Rb4TiSe4 (P-43m)

Rb4TiSe4 was derived from Cs4TiSe4 (P-43m; itself a randomly generated crystal) by replacing Cs by Rb.

Method
Structure relaxed by PBEsol in the program VASP. Also run on that structure: the hybrid HSE06 (VASP). Relaxed separately: the machine-learned potential PET-OMAD-S and r2SCAN (GPAW).

Computing times, on virtual CPUs of a shared server
Method | k-points | One run
PBEsol (VASP) | 4×4×4 | not given
r2SCAN (GPAW) | 4×4×4 | 6.7 min on 8 CPUs
HSE06 (VASP) | 2×2×2 | not given
PET-OMAD-S | n/a | under 1 s on 1 CPU
One run is the wall time to compute the 9-atom cell from scratch, at fixed geometry with those k-points, plus any analysis of its bands, orbitals and charges, which differs between methods.

Structure
data_Rb4TiSe4
_symmetry_space_group_name_H-M 'P-43m'
_symmetry_Int_Tables_number 215
_cell_length_a 6.827
_cell_length_b 6.827
_cell_length_c 6.827
_cell_angle_alpha 90
_cell_angle_beta 90
_cell_angle_gamma 90
loop_
_atom_site_label
_atom_site_fract_x
_atom_site_fract_y
_atom_site_fract_z
Ti1 0.5 0.5 0.5
Se1 0.2972 0.2972 0.2972
Rb1 0.2119 0.2119 0.7881

Stability
At 0 K, PBEsol finds no imaginary vibration at the zone centre.

Properties
Property | Method and value
Band gap (eV) | PBEsol gives 2.19, HSE06 gives 3.21, r2SCAN gives 2.48
Formation energy (eV/atom) | PBEsol gives −1.164, PET-OMAD-S gives −1.164, r2SCAN gives −1.406
Volume per atom (Å³) | PBEsol gives 35.35, PET-OMAD-S gives 35.37, r2SCAN gives 36.41
Mean static permittivity | PBEsol gives 7.7
Bulk modulus (GPa) | PBEsol gives 15, PET-OMAD-S gives 15
Harmonic-mean electron mass (m_e) | PBEsol gives 1.649
Mean electronic permittivity | PBEsol gives 3.96
Shear modulus (GPa) | PBEsol gives 8, PET-OMAD-S gives 8

In PBEsol the gap is indirect; the valence edge is mainly Se p; the conduction edge is mainly Ti d.